Relaxed crystal structures

Cd2Si(P2O7)2 (C2/c), relaxed in r2SCAN:
{"group": "C2/c", "cell": {"a": 17.321, "b": 5.171, "c": 12.545, "beta": 103.38}, "sites": [["Cd", "8f", 0.2446, 0.1561, 0.1317], ["Si", "4e", 0, 0.8588, 0.25], ["P", "8f", 0.118, 0.3543, 0.6295], ["P", "8f", 0.1314, 0.1746, 0.4139], ["O", "8f", 0.0415, 0.3237, 0.6751], ["O", "8f", 0.0636, 0.04, 0.3285], ["O", "8f", 0.089, 0.2114, 0.5139], ["O", "8f", 0.1323, 0.3663, 0.1146], ["O", "8f", 0.1476, 0.431, 0.3704], ["O", "8f", 0.1863, 0.1993, 0.6974], ["O", "8f", 0.2, 0.0086, 0.9508]]}
